Relaxed structures from a DFT study of these cases:
- tricarbonyl(trimethylenemethane)ruthenium adsorbed on a full inhibitor layer of bis(dimethylamino)dimethylsilane (bound by SiMe2(NMe2)2 + H* → SiC4H12N* + C2H7N; 1.4 per nm²) on Cu2O(100) with 5.6 bridging OH per nm² (a model of copper's native oxide)
- the reaction O-H* + Ru(tmm)(CO)3 → O-Ru(CO)3(tmm·H)* (Ru(tmm)(CO)3 = tricarbonyl(trimethylenemethane)ruthenium) at a full inhibitor layer of bis(dimethylamino)dimethylsilane (bound by SiMe2(NMe2)2 + H* → SiC4H12N* + C2H7N; 1.4 per nm²) on Cu2O(100) with 5.6 bridging OH per nm² (a model of copper's native oxide)
- the reaction Ru(tmm)(CO)3 → Ru(tmm)(CO)2* + CO (Ru(tmm)(CO)3 = tricarbonyl(trimethylenemethane)ruthenium) at a full inhibitor layer of bis(dimethylamino)dimethylsilane (bound by SiMe2(NMe2)2 + H* → SiC4H12N* + C2H7N; 1.4 per nm²) on Cu2O(100) with 5.6 bridging OH per nm² (a model of copper's native oxide)
- the reaction [C4H12NSi]* + Ru(tmm)(CO)3 → [C4H12NSi]Ru(tmm)(CO)2* + CO (Ru(tmm)(CO)3 = tricarbonyl(trimethylenemethane)ruthenium) at a full inhibitor layer of bis(dimethylamino)dimethylsilane (bound by SiMe2(NMe2)2 + H* → SiC4H12N* + C2H7N; 1.4 per nm²) on Cu2O(100) with 5.6 bridging OH per nm² (a model of copper's native oxide)
- tricarbonyl(trimethylenemethane)ruthenium adsorbed on a full inhibitor layer of bis(dimethylamino)dimethylsilane (bound by SiMe2(NMe2)2 + H* → SiC4H12N* + C2H7N; 1.4 per nm²), less one molecule per cell, on Cu2O(100) with 5.6 bridging OH per nm² (a model of copper's native oxide)
- the reaction O-H* + Ru(tmm)(CO)3 → O-Ru(CO)3(tmm·H)* (Ru(tmm)(CO)3 = tricarbonyl(trimethylenemethane)ruthenium) at a full inhibitor layer of bis(dimethylamino)dimethylsilane (bound by SiMe2(NMe2)2 + H* → SiC4H12N* + C2H7N; 1.4 per nm²), less one molecule per cell, on Cu2O(100) with 5.6 bridging OH per nm² (a model of copper's native oxide)
- the reaction Ru(tmm)(CO)3 → Ru(tmm)(CO)2* + CO (Ru(tmm)(CO)3 = tricarbonyl(trimethylenemethane)ruthenium) at a full inhibitor layer of bis(dimethylamino)dimethylsilane (bound by SiMe2(NMe2)2 + H* → SiC4H12N* + C2H7N; 1.4 per nm²), less one molecule per cell, on Cu2O(100) with 5.6 bridging OH per nm² (a model of copper's native oxide)
- the reaction [C4H12NSi]* + Ru(tmm)(CO)3 → [C4H12NSi]Ru(tmm)(CO)2* + CO (Ru(tmm)(CO)3 = tricarbonyl(trimethylenemethane)ruthenium) at a full inhibitor layer of bis(dimethylamino)dimethylsilane (bound by SiMe2(NMe2)2 + H* → SiC4H12N* + C2H7N; 1.4 per nm²), less one molecule per cell, on Cu2O(100) with 5.6 bridging OH per nm² (a model of copper's native oxide)

They can include metastable forms and reference structures, such as a clean host or a free molecule. Learned potentials proposed many of the starting structures, and made any amorphous part.

A slab (C8Cu64H38N2O40Si2), relaxed in r2SCAN+rVV10 with the first 56 atoms held:
154
Lattice="11.9648 0 0 0 11.9648 0 0 0 27.5" pbc="T T F"
H 2.984 0.804 6.008
H 8.967 0.816 6.012
H 5.975 3.802 6.002
H 11.955 3.81 6.005
H 2.991 6.791 6.003
H 8.97 6.787 6
H 5.982 9.79 6.003
H 11.963 9.783 6.015
O 5.976 2.989 6.521
O 11.957 2.994 6.521
O 2.989 5.976 6.522
O 8.971 5.975 6.521
O 5.98 8.975 6.521
O 11.962 8.967 6.53
O 2.984 11.954 6.526
O 8.966 11.963 6.525
Cu 1.565 0.014 7.71
Cu 4.402 0.014 7.711
Cu 7.549 0.019 7.711
Cu 10.384 0.017 7.71
Cu 1.411 3.013 7.706
Cu 4.558 3.011 7.706
Cu 7.394 3.013 7.707
Cu 10.54 3.014 7.707
Cu 1.57 6.001 7.706
Cu 4.406 5.999 7.708
Cu 7.552 5.999 7.706
Cu 10.388 6.001 7.708
Cu 1.416 8.988 7.714
Cu 4.563 8.997 7.706
Cu 7.397 8.995 7.708
Cu 10.542 8.988 7.713
O 5.975 0.001 8.656
O 2.984 2.989 8.651
O 8.967 2.991 8.653
O 5.98 5.982 8.652
O 11.962 5.983 8.652
O 2.992 8.972 8.655
O 8.968 8.971 8.656
O 11.957 11.963 8.655
Cu 2.983 1.487 9.713
Cu 5.978 1.505 9.71
Cu 8.969 1.488 9.714
Cu 11.959 1.503 9.708
Cu 2.985 4.491 9.708
Cu 5.98 4.481 9.716
Cu 8.97 4.493 9.71
Cu 11.96 4.482 9.714
Cu 2.989 7.469 9.715
Cu 5.978 7.486 9.708
Cu 8.969 7.469 9.718
Cu 11.961 7.485 9.71
Cu 2.986 10.476 9.71
Cu 5.977 10.463 9.717
Cu 8.969 10.476 9.71
Cu 11.958 10.46 9.715
O 8.971 0 10.792
O 6.012 2.992 10.794
O 11.9 2.987 10.789
O 3.012 5.976 10.781
O 8.997 5.979 10.784
O 0.029 8.969 10.794
O 5.917 8.973 10.791
O 2.985 11.959 10.792
Cu 1.45 2.945 11.827
Cu 4.489 2.969 11.823
Cu 10.496 5.933 11.843
Cu 4.511 6.012 11.84
Cu 7.432 9.002 11.828
Cu 10.471 8.981 11.825
Cu 7.483 0.016 11.871
Cu 7.478 3.027 11.907
Cu 10.434 2.997 11.907
Cu 1.531 5.917 11.855
Cu 7.514 6.029 11.857
Cu 1.494 8.919 11.906
Cu 4.45 8.951 11.908
Cu 1.5 11.933 11.873
Cu 4.478 11.952 11.866
Cu 10.462 11.96 11.867
O 5.981 0.021 12.931
O 2.969 2.91 12.858
O 0.032 5.863 12.901
O 6.011 6.081 12.899
O 8.951 9.033 12.859
O 11.963 11.923 12.934
O 8.954 3.051 13.006
O 2.97 8.892 13.006
Cu 3.001 4.472 13.825
Cu 5.914 4.471 13.766
Cu 8.988 7.47 13.826
Cu 11.891 7.473 13.765
Cu 2.985 1.364 13.854
Cu 0.019 1.511 13.906
Cu 8.973 1.454 13.912
Cu 5.91 1.595 13.87
Cu 0.037 4.307 13.881
Cu 9.098 4.638 13.931
Cu 3.117 7.305 13.93
Cu 6.012 7.635 13.88
Cu 11.894 10.348 13.872
Cu 6.005 10.432 13.904
Cu 2.986 10.489 13.911
Cu 8.96 10.579 13.854
O 5.793 3.072 14.955
O 11.769 8.871 14.956
O 8.928 0.011 15.072
O 0.042 2.914 15.108
O 3.103 5.843 15.057
O 9.087 6.099 15.058
O 6.021 9.029 15.106
O 2.95 11.932 15.072
H 0.894 2.909 15.563
H 3.925 5.652 15.558
H 9.909 6.288 15.56
H 6.872 9.031 15.563
H 3.765 11.939 15.59
H 9.742 11.963 15.593
H 6.886 5.949 16.243
H 0.907 5.994 16.247
Si 5.856 3.324 16.576
H 8.246 3.967 16.573
H 2.262 7.978 16.576
Si 11.836 8.619 16.577
H 11.56 4.969 16.844
H 5.572 6.972 16.84
H 8.04 2.247 16.897
N 5.179 4.903 16.934
N 11.162 7.038 16.936
H 2.055 9.699 16.895
H 3.816 1.968 16.997
C 0.13 5.912 17.011
C 6.109 6.031 17.008
H 9.793 9.969 17.001
C 7.636 3.239 17.117
C 1.651 8.707 17.117
H 5.301 1.026 17.182
H 11.276 10.915 17.183
C 4.835 1.995 17.391
C 10.814 9.945 17.393
H 3.379 4.245 17.811
H 9.606 5.949 17.836
H 3.621 5.989 17.834
H 9.36 7.693 17.81
C 4.129 5.025 17.942
C 10.111 6.915 17.942
H 0.626 5.85 17.992
H 6.606 6.095 17.989
H 7.755 3.428 18.187
H 1.77 8.52 18.188
H 4.779 2.103 18.476
H 10.759 9.838 18.479
H 4.519 4.966 18.969
H 10.501 6.976 18.97

A slab (C15Cu64H44N2O43RuSi2), relaxed in r2SCAN+rVV10 with the first 56 atoms held:
171
Lattice="11.9648 0 0 0 11.9648 0 0 0 30" pbc="T T F"
H 2.984 0.804 6.008
H 8.967 0.816 6.012
H 5.975 3.802 6.002
H 11.955 3.81 6.005
H 2.991 6.791 6.003
H 8.97 6.787 6
H 5.982 9.79 6.003
H 11.963 9.783 6.015
O 5.976 2.989 6.521
O 11.957 2.994 6.521
O 2.989 5.976 6.522
O 8.971 5.975 6.521
O 5.98 8.975 6.521
O 11.962 8.967 6.53
O 2.984 11.954 6.526
O 8.966 11.963 6.525
Cu 1.565 0.014 7.71
Cu 4.402 0.014 7.711
Cu 7.549 0.019 7.712
Cu 10.384 0.017 7.71
Cu 1.411 3.013 7.706
Cu 4.558 3.011 7.706
Cu 7.394 3.013 7.707
Cu 10.54 3.014 7.707
Cu 1.57 6.001 7.707
Cu 4.406 5.999 7.709
Cu 7.552 5.999 7.706
Cu 10.388 6.001 7.708
Cu 1.416 8.988 7.714
Cu 4.563 8.997 7.707
Cu 7.397 8.995 7.708
Cu 10.542 8.988 7.713
O 5.975 0.001 8.656
O 2.984 2.989 8.651
O 8.967 2.991 8.653
O 5.98 5.982 8.652
O 11.962 5.983 8.652
O 2.992 8.972 8.655
O 8.968 8.971 8.656
O 11.957 11.963 8.655
Cu 2.983 1.487 9.713
Cu 5.978 1.505 9.71
Cu 8.969 1.488 9.714
Cu 11.959 1.503 9.708
Cu 2.985 4.491 9.708
Cu 5.98 4.481 9.716
Cu 8.97 4.493 9.71
Cu 11.96 4.482 9.714
Cu 2.989 7.469 9.715
Cu 5.978 7.486 9.708
Cu 8.969 7.469 9.718
Cu 11.961 7.485 9.71
Cu 2.986 10.476 9.71
Cu 5.977 10.463 9.717
Cu 8.969 10.476 9.71
Cu 11.958 10.46 9.715
O 2.96 -0.001 10.791
O 9.012 0 10.791
O 6.011 2.99 10.797
O 11.956 2.986 10.791
O 3.039 5.978 10.782
O 8.934 5.98 10.792
O 5.921 8.968 10.787
O 11.96 8.969 10.789
Cu 1.53 5.944 11.819
Cu 10.453 5.948 11.829
Cu 7.425 8.98 11.838
Cu 10.447 8.975 11.83
Cu 4.467 11.953 11.84
Cu 7.502 11.954 11.836
Cu 1.49 2.953 11.859
Cu 4.523 2.97 11.88
Cu 7.505 3.017 11.878
Cu 10.465 3.006 11.871
Cu 4.5 5.962 11.896
Cu 7.461 5.985 11.897
Cu 1.465 8.992 11.886
Cu 4.445 8.992 11.883
Cu 1.501 11.951 11.908
Cu 10.487 11.957 11.894
O 0.02 5.892 12.847
O 3 2.948 12.913
O 8.937 9.021 12.874
O 5.985 11.927 12.873
O 8.991 3.064 12.968
O 5.976 5.952 12.987
O 2.953 9.044 12.958
O 0.013 11.915 12.984
Cu 6.096 1.55 13.795
Cu 11.904 4.351 13.848
Cu 2.909 4.55 13.81
Cu 2.906 7.44 13.842
Cu 8.92 7.464 13.845
Cu 11.883 7.476 13.762
Cu 3.103 1.406 13.905
Cu 8.964 1.448 13.857
Cu 11.848 1.522 13.914
Cu 6.15 4.354 13.883
Cu 9.061 4.654 13.915
Cu 5.994 7.554 13.89
Cu 11.846 10.336 13.906
Cu 5.981 10.375 13.86
Cu 3.061 10.594 13.934
Cu 8.915 10.573 13.856
O 8.834 0.024 15.044
O 6.247 2.913 15.037
O 2.82 5.988 14.98
O 11.712 8.849 14.973
O 3.136 0.03 15.143
O 11.725 2.963 15.053
O 8.986 6.095 15.073
O 5.935 8.978 15.073
H 3.99 0.003 15.594
H 9.599 0 15.631
H 3.597 5.995 15.553
H 9.783 6.309 15.613
H 6.739 8.986 15.607
H 0.484 2.911 15.692
H 3.901 3.612 15.912
H 5.514 5.409 15.931
H 6.175 0.364 16.228
H 0.717 5.988 16.194
H 8.963 2.611 16.464
Si 6.543 2.752 16.648
Si 11.686 8.62 16.602
H 8.479 4.284 16.679
H 2.099 7.982 16.729
H 11.393 4.972 16.858
N 11.004 7.039 16.946
H 9.588 9.91 16.929
C 8.283 3.266 17.023
C 4.005 3.537 17.006
C 5.634 5.289 17.023
C 11.939 5.913 16.992
H 1.895 9.711 17.003
C 6.159 0.99 17.128
C 1.314 1.371 17.148
H 11.033 10.918 17.099
C 1.472 8.727 17.226
H 3.771 2.518 17.305
H 6.651 5.585 17.273
C 10.601 9.942 17.34
N 5.376 3.89 17.432
H 3.281 4.211 17.469
H 4.942 5.955 17.543
H 5.197 0.872 17.633
O 1.373 0.442 17.782
H 6.923 0.592 17.797
H 9.235 7.682 17.911
H 0.509 5.857 17.953
H 9.522 5.944 17.956
C 10.008 6.921 18.014
H 8.533 3.191 18.082
H 1.54 8.564 18.305
H 10.532 9.876 18.428
H 10.447 7.006 19.018
H 3.141 5.346 19.345
H 2.819 2.873 19.419
Ru 5.554 3.789 19.711
C 6.975 5.005 19.843
C 6.626 2.273 19.963
O 7.824 5.76 20.043
C 3.874 5.238 20.138
C 3.563 2.83 20.206
O 7.273 1.368 20.272
H 4.185 6.159 20.616
H 3.634 1.89 20.739
C 3.878 4.034 20.906
C 4.985 3.918 21.813
H 5.344 4.81 22.312
H 5.108 2.993 22.364

A slab (C14Cu64H44N2O42RuSi2), relaxed in r2SCAN+rVV10 with the first 56 atoms held:
169
Lattice="11.9648 0 0 0 11.9648 0 0 0 30" pbc="T T F"
H 2.984 0.804 6.008
H 8.967 0.816 6.012
H 5.975 3.802 6.002
H 11.955 3.81 6.005
H 2.991 6.791 6.003
H 8.97 6.787 6
H 5.982 9.79 6.003
H 11.963 9.783 6.015
O 5.976 2.989 6.521
O 11.957 2.994 6.521
O 2.989 5.976 6.522
O 8.971 5.975 6.521
O 5.98 8.975 6.521
O 11.962 8.967 6.53
O 2.984 11.954 6.526
O 8.966 11.963 6.525
Cu 1.565 0.014 7.71
Cu 4.402 0.014 7.711
Cu 7.549 0.019 7.712
Cu 10.384 0.017 7.71
Cu 1.411 3.013 7.706
Cu 4.558 3.011 7.706
Cu 7.394 3.013 7.707
Cu 10.54 3.014 7.707
Cu 1.57 6.001 7.707
Cu 4.406 5.999 7.709
Cu 7.552 5.999 7.706
Cu 10.388 6.001 7.708
Cu 1.416 8.988 7.714
Cu 4.563 8.997 7.707
Cu 7.397 8.995 7.708
Cu 10.542 8.988 7.713
O 5.975 0.001 8.656
O 2.984 2.989 8.651
O 8.967 2.991 8.653
O 5.98 5.982 8.652
O 11.962 5.983 8.652
O 2.992 8.972 8.655
O 8.968 8.971 8.656
O 11.957 11.963 8.655
Cu 2.983 1.487 9.713
Cu 5.978 1.505 9.71
Cu 8.969 1.488 9.714
Cu 11.959 1.503 9.708
Cu 2.985 4.491 9.708
Cu 5.98 4.481 9.716
Cu 8.97 4.493 9.71
Cu 11.96 4.482 9.714
Cu 2.989 7.469 9.715
Cu 5.978 7.486 9.708
Cu 8.969 7.469 9.718
Cu 11.961 7.485 9.71
Cu 2.986 10.476 9.71
Cu 5.977 10.463 9.717
Cu 8.969 10.476 9.71
Cu 11.958 10.46 9.715
O 9.001 0 10.791
O 6.033 2.99 10.796
O 11.955 2.986 10.791
O 3.03 5.978 10.783
O 8.924 5.98 10.791
O 5.93 8.968 10.787
O 11.961 8.968 10.79
O 2.958 11.963 10.791
Cu 1.5 2.948 11.846
Cu 1.515 5.938 11.815
Cu 10.44 5.943 11.829
Cu 7.43 8.985 11.841
Cu 10.451 8.976 11.834
Cu 4.464 11.953 11.845
Cu 7.496 11.956 11.845
Cu 4.542 2.966 11.872
Cu 7.515 3.016 11.894
Cu 10.477 3.001 11.889
Cu 4.494 5.965 11.894
Cu 7.454 5.985 11.897
Cu 1.471 8.991 11.883
Cu 4.454 8.989 11.882
Cu 1.492 11.946 11.901
Cu 10.476 11.961 11.892
O 0.004 5.877 12.846
O 3.016 2.941 12.895
O 8.942 9.028 12.878
O 5.98 11.932 12.882
O 9.002 3.058 12.986
O 5.969 5.953 12.986
O 2.962 9.038 12.953
O 0.001 11.917 12.977
Cu 6.074 1.551 13.809
Cu 0.007 4.33 13.844
Cu 2.899 4.544 13.79
Cu 2.888 7.433 13.832
Cu 8.924 7.465 13.841
Cu 11.892 7.467 13.756
Cu 3.058 1.4 13.894
Cu 8.974 1.449 13.88
Cu 0.001 1.523 13.918
Cu 6.121 4.353 13.883
Cu 9.069 4.648 13.928
Cu 6.002 7.555 13.891
Cu 11.864 10.332 13.898
Cu 5.982 10.379 13.865
Cu 3.032 10.589 13.932
Cu 8.933 10.578 13.864
O 6.185 2.919 15.049
O 2.78 5.977 14.963
O 11.749 8.844 14.968
O 3.056 0.029 15.137
O 8.866 0.023 15.061
O 11.943 2.951 15.086
O 8.994 6.097 15.07
O 5.948 8.979 15.073
H 3.892 0.013 15.621
H 9.642 0.001 15.636
H 0.796 2.958 15.6
H 3.542 5.984 15.555
H 9.789 6.319 15.611
H 6.756 8.99 15.602
H 3.809 3.582 15.907
H 5.41 5.4 15.908
H 0.695 5.952 16.202
H 6.135 0.377 16.255
H 8.875 2.642 16.5
Si 11.733 8.604 16.595
Si 6.46 2.77 16.665
H 8.387 4.318 16.705
H 2.134 7.903 16.689
H 11.343 4.964 16.854
N 11.001 7.043 16.936
C 3.903 3.53 17.003
C 5.516 5.296 17.003
C 11.908 5.893 16.993
H 1.969 9.628 17.008
H 9.691 9.974 16.956
C 8.193 3.3 17.052
H 11.18 10.92 17.134
C 6.092 1.008 17.151
C 1.526 8.648 17.209
H 3.664 2.519 17.327
H 6.526 5.608 17.262
N 5.27 3.9 17.43
H 3.178 4.218 17.444
C 10.708 9.957 17.358
H 4.812 5.964 17.506
H 5.122 0.88 17.635
H 6.846 0.625 17.841
H 9.484 5.989 17.937
H 9.242 7.733 17.883
H 0.467 5.829 17.959
C 9.994 6.954 17.996
H 8.438 3.229 18.112
H 1.595 8.455 18.283
H 10.643 9.871 18.445
H 10.427 7.03 19.003
H 3.048 5.421 19.31
H 2.699 2.952 19.442
Ru 5.444 3.846 19.711
C 6.881 5.046 19.817
C 6.492 2.32 19.99
O 7.737 5.798 20.003
C 3.778 5.325 20.107
C 3.444 2.923 20.229
O 7.118 1.406 20.316
H 4.099 6.254 20.563
H 3.508 1.994 20.783
C 3.772 4.138 20.9
C 4.88 4.03 21.809
H 5.247 4.929 22.288
H 4.991 3.118 22.381

A slab (C11Cu64H33NO43RuSi), relaxed in r2SCAN+rVV10 with the first 56 atoms held:
154
Lattice="11.9648 0 0 0 11.9648 0 0 0 30" pbc="T T F"
H 2.984 0.804 6.008
H 8.967 0.816 6.012
H 5.975 3.802 6.002
H 11.955 3.81 6.005
H 2.991 6.791 6.003
H 8.97 6.787 6
H 5.982 9.79 6.003
H 11.963 9.783 6.015
O 5.976 2.989 6.521
O 11.957 2.994 6.521
O 2.989 5.976 6.522
O 8.971 5.975 6.521
O 5.98 8.975 6.521
O 11.962 8.967 6.53
O 2.984 11.954 6.526
O 8.966 11.963 6.525
Cu 1.565 0.014 7.71
Cu 4.402 0.014 7.711
Cu 7.549 0.019 7.712
Cu 10.384 0.017 7.71
Cu 1.411 3.013 7.706
Cu 4.558 3.011 7.706
Cu 7.394 3.013 7.707
Cu 10.54 3.014 7.707
Cu 1.57 6.001 7.707
Cu 4.406 5.999 7.709
Cu 7.552 5.999 7.706
Cu 10.388 6.001 7.708
Cu 1.416 8.988 7.714
Cu 4.563 8.997 7.707
Cu 7.397 8.995 7.708
Cu 10.542 8.988 7.713
O 5.975 0.001 8.656
O 2.984 2.989 8.651
O 8.967 2.991 8.653
O 5.98 5.982 8.652
O 11.962 5.983 8.652
O 2.992 8.972 8.655
O 8.968 8.971 8.656
O 11.957 11.963 8.655
Cu 2.983 1.487 9.713
Cu 5.978 1.505 9.71
Cu 8.969 1.488 9.714
Cu 11.959 1.503 9.708
Cu 2.985 4.491 9.708
Cu 5.98 4.481 9.716
Cu 8.97 4.493 9.71
Cu 11.96 4.482 9.714
Cu 2.989 7.469 9.715
Cu 5.978 7.486 9.708
Cu 8.969 7.469 9.718
Cu 11.961 7.485 9.71
Cu 2.986 10.476 9.71
Cu 5.977 10.463 9.717
Cu 8.969 10.476 9.71
Cu 11.958 10.46 9.715
O 8.992 0 10.788
O 6.011 2.991 10.794
O 11.939 2.986 10.789
O 3.038 5.977 10.785
O 8.984 5.979 10.789
O -0.001 8.97 10.792
O 5.93 8.97 10.792
O 2.928 11.961 10.791
Cu 1.478 2.967 11.848
Cu 4.5 2.972 11.841
Cu 10.493 5.947 11.84
Cu 7.435 8.974 11.847
Cu 10.454 8.965 11.841
Cu 4.436 11.946 11.837
Cu 7.471 11.953 11.821
Cu 7.498 3.032 11.883
Cu 10.471 3 11.899
Cu 1.549 5.944 11.852
Cu 4.528 5.996 11.863
Cu 7.513 6.005 11.886
Cu 1.46 8.95 11.905
Cu 4.442 8.97 11.88
Cu 1.456 11.943 11.895
Cu 10.451 11.962 11.906
O 2.991 2.953 12.893
O 0.042 5.904 12.886
O 6.016 6.03 12.947
O 8.945 8.987 12.888
O 5.958 11.934 12.865
O 8.984 3.056 12.977
O 2.953 8.953 12.973
O 11.938 11.931 12.985
Cu 5.952 1.567 13.777
Cu 5.959 4.435 13.844
Cu 3.067 4.522 13.845
Cu 11.854 7.501 13.779
Cu 5.965 10.376 13.843
Cu 8.865 10.567 13.826
Cu 3 1.392 13.865
Cu 8.835 1.447 13.852
Cu 0.03 1.54 13.922
Cu 0.041 4.347 13.864
Cu 9.11 4.629 13.929
Cu 3.092 7.376 13.901
Cu 8.974 7.423 13.856
Cu 5.996 7.589 13.917
Cu 11.841 10.352 13.911
Cu 2.99 10.528 13.914
O 8.735 0.018 15.025
O 5.853 2.979 14.968
O 3.118 5.927 15.047
O 11.739 8.877 15
O 0.055 2.963 15.098
O 9.066 6.055 15.093
O 6.031 9.014 15.098
O 2.976 11.961 15.079
H 7.847 11.926 15.405
H 3.795 0.007 15.592
H 0.901 2.96 15.565
H 6.602 2.969 15.581
H 3.935 5.874 15.558
H 9.885 6.25 15.607
H 5.218 9.032 15.619
H 1.027 6.43 16.042
H 8.787 2.413 16.34
Si 11.407 8.707 16.599
H 8.974 9.207 16.599
H 8.356 4.167 16.712
H 0.072 5.102 16.706
H 9.946 10.666 16.736
O 5.662 0.1 16.789
C 0.364 6.146 16.862
N 11.138 6.996 16.898
C 8.452 3.146 17.071
C 9.866 9.63 17.073
H 1.825 8.768 17.23
H 1.119 10.379 17.295
C 6.063 1.004 17.376
O 4.751 4.603 17.545
C 0.934 9.327 17.529
H 0.943 6.202 17.797
C 5.478 3.779 17.862
H 10.079 5.549 17.973
C 10.283 6.623 18.021
H 9.33 7.15 17.969
H 9.06 0.792 18.141
H 9.712 9.633 18.155
Ru 6.756 2.45 18.402
C 8.784 2.92 18.443
H 0.822 9.233 18.612
C 8.759 1.551 18.853
H 10.748 6.824 18.999
H 8.09 4.879 19.069
C 8.214 3.847 19.371
H 8.905 1.315 19.9
C 5.894 1.941 20.031
H 8.342 3.67 20.432
O 5.416 1.651 21.028

A slab (C11Cu64H33NO43RuSi), relaxed in r2SCAN+rVV10 with the first 56 atoms held:
154
Lattice="11.9648 0 0 0 11.9648 0 0 0 30" pbc="T T F"
H 2.984 0.804 6.008
H 8.967 0.816 6.012
H 5.975 3.802 6.002
H 11.955 3.81 6.005
H 2.991 6.791 6.003
H 8.97 6.787 6
H 5.982 9.79 6.003
H 11.963 9.783 6.015
O 5.976 2.989 6.521
O 11.957 2.994 6.521
O 2.989 5.976 6.522
O 8.971 5.975 6.521
O 5.98 8.975 6.521
O 11.962 8.967 6.53
O 2.984 11.954 6.526
O 8.966 11.963 6.525
Cu 1.565 0.014 7.71
Cu 4.402 0.014 7.711
Cu 7.549 0.019 7.712
Cu 10.384 0.017 7.71
Cu 1.411 3.013 7.706
Cu 4.558 3.011 7.706
Cu 7.394 3.013 7.707
Cu 10.54 3.014 7.707
Cu 1.57 6.001 7.707
Cu 4.406 5.999 7.709
Cu 7.552 5.999 7.706
Cu 10.388 6.001 7.708
Cu 1.416 8.988 7.714
Cu 4.563 8.997 7.707
Cu 7.397 8.995 7.708
Cu 10.542 8.988 7.713
O 5.975 0.001 8.656
O 2.984 2.989 8.651
O 8.967 2.991 8.653
O 5.98 5.982 8.652
O 11.962 5.983 8.652
O 2.992 8.972 8.655
O 8.968 8.971 8.656
O 11.957 11.963 8.655
Cu 2.983 1.487 9.713
Cu 5.978 1.505 9.71
Cu 8.969 1.488 9.714
Cu 11.959 1.503 9.708
Cu 2.985 4.491 9.708
Cu 5.98 4.481 9.716
Cu 8.97 4.493 9.71
Cu 11.96 4.482 9.714
Cu 2.989 7.469 9.715
Cu 5.978 7.486 9.708
Cu 8.969 7.469 9.718
Cu 11.961 7.485 9.71
Cu 2.986 10.476 9.71
Cu 5.977 10.463 9.717
Cu 8.969 10.476 9.71
Cu 11.958 10.46 9.715
O 9.014 0.001 10.79
O 5.985 2.99 10.791
O 11.928 2.988 10.785
O 3.038 5.977 10.784
O 9.001 5.979 10.79
O 5.928 8.97 10.787
O 11.917 8.969 10.793
O 2.974 11.961 10.798
Cu 1.462 2.947 11.841
Cu 4.476 2.943 11.84
Cu 4.546 5.969 11.842
Cu 7.519 0.008 11.859
Cu 7.46 3.018 11.886
Cu 10.454 3.012 11.882
Cu 1.549 5.976 11.856
Cu 7.524 5.974 11.882
Cu 10.507 5.967 11.851
Cu 1.421 8.976 11.892
Cu 4.432 8.997 11.858
Cu 7.419 8.981 11.853
Cu 10.414 8.973 11.857
Cu 1.498 11.921 11.899
Cu 10.494 11.946 11.89
Cu 4.485 11.953 11.854
O 2.965 2.901 12.893
O 8.957 3.062 12.947
O 6.027 5.95 12.941
O 0.053 5.965 12.909
O 2.931 9.019 12.93
O 8.907 9.008 12.915
O 6.006 11.959 12.899
O 0.012 11.887 12.988
Cu 5.893 4.348 13.841
Cu 3.062 4.514 13.771
Cu 3.093 7.413 13.795
Cu 8.993 7.409 13.828
Cu 5.994 7.553 13.846
Cu 11.795 7.554 13.816
Cu 8.979 10.6 13.839
Cu 2.987 1.354 13.887
Cu 0.073 1.518 13.896
Cu 5.916 1.548 13.872
Cu 8.994 1.486 13.872
Cu 0.087 4.385 13.853
Cu 9.108 4.604 13.927
Cu 5.994 10.397 13.865
Cu 2.987 10.559 13.922
Cu 11.795 10.336 13.963
O 3.203 5.955 14.925
O 9.014 0.058 15.033
O 0.122 2.965 15.045
O 6.001 8.971 15.041
O 5.81 2.954 15.07
O 9.112 6.039 15.06
O 11.634 8.892 15.092
O 2.965 11.951 15.136
H 4.087 5.938 15.32
H 9.864 0.077 15.493
H 4.926 2.942 15.461
H 0.96 2.958 15.526
H 5.172 8.977 15.536
H 9.941 6.191 15.571
H 3.785 11.951 15.644
H 1.166 6.773 16.043
H 8.622 8.527 16.34
H 6.791 6.651 16.446
H 6.654 4.817 16.458
H 0.497 5.24 16.603
Si 11.101 8.635 16.627
H 9.153 10.174 16.643
C 0.564 6.311 16.828
N 11.194 6.9 16.885
C 9.33 9.131 16.914
O 3.149 3.634 17.045
C 6.578 5.748 17.008
O 3.632 8.386 16.997
C 3.723 4.506 17.523
C 4 7.419 17.497
H 1.305 9.283 17.624
H 0.208 10.655 17.566
H 10.368 5.225 17.846
H 1.104 6.422 17.783
C 0.264 9.581 17.767
C 10.418 6.312 17.975
H 9.398 6.692 17.966
H 9.081 9.029 17.975
Ru 4.759 5.888 18.34
C 6.834 5.738 18.413
H 6.467 3.61 18.589
H 6.77 7.899 18.56
H 0.002 9.425 18.816
H 10.862 6.51 18.962
C 6.402 4.562 19.102
C 6.573 6.972 19.086
C 3.739 5.983 19.96
H 6.469 4.533 20.182
H 6.644 7.008 20.167
O 3.155 6.044 20.941
